Relaxed point defects in TaPtAl (Imma)

Each is one defect in a periodic cell, named by the atoms that it adds and removes. Nearby atoms may have rearranged, and its site needn't be the most stable one. Unless it was free, the lattice is the bulk crystal's, which may come from another functional.

One Al vacancy (Al15Pt16Ta16, net moment 0.8 μB), relaxed in r2SCAN:
47
Lattice="-5.1995 -5.0808 7.0507 -5.1995 -5.0808 -7.0507 5.1995 -5.0808 -7.0507" pbc="T T T"
Ta 0 -8.885 -9.656
Pt -3.904 -11.459 -8.791
Pt -1.302 -11.428 -8.817
Pt -1.3 -6.361 -8.81
Pt 1.3 -6.361 -8.81
Ta -2.617 -8.885 -7.95
Al 0 -5.081 -7.051
Al 0 -7.622 -7.042
Al -5.199 -7.46 -7.041
Ta -2.617 -11.438 -6.151
Ta -2.575 -6.328 -6.146
Ta 2.575 -6.328 -6.146
Pt -3.904 -8.864 -5.31
Pt -1.302 -8.895 -5.285
Pt -3.905 -3.909 -5.312
Pt 3.905 -3.909 -5.312
Ta -5.199 -11.441 -4.455
Ta -5.199 -6.269 -4.438
Ta 0 -6.348 -4.426
Al -7.765 -10.165 -3.547
Al -2.634 -10.165 -3.547
Al -2.6 -7.621 -3.525
Al -2.565 -5.077 -3.503
Al 2.565 -5.077 -3.503
Al -2.6 -2.54 -3.525
Al 2.6 -2.54 -3.525
Ta 0 -8.973 -2.613
Ta -5.199 -8.894 -2.625
Ta 0 -3.801 -2.596
Pt -3.897 -6.347 -1.766
Pt -9.104 -11.333 -1.739
Pt -1.295 -11.333 -1.739
Pt -1.296 -6.379 -1.74
Ta -7.775 -8.915 -0.904
Ta -2.624 -8.915 -0.904
Ta -2.583 -3.804 -0.9
Al 0 -7.782 -0.01
Al -5.199 -7.62 -0.009
Al -5.199 -5.081 0
Al 0 -5.081 0
Ta -2.583 -6.357 0.9
Pt -1.296 -3.783 1.74
Pt -6.499 -8.882 1.759
Pt -3.9 -8.882 1.759
Pt -3.897 -3.814 1.766
Ta -5.199 -6.357 2.606
Al -2.6 -2.54 3.525
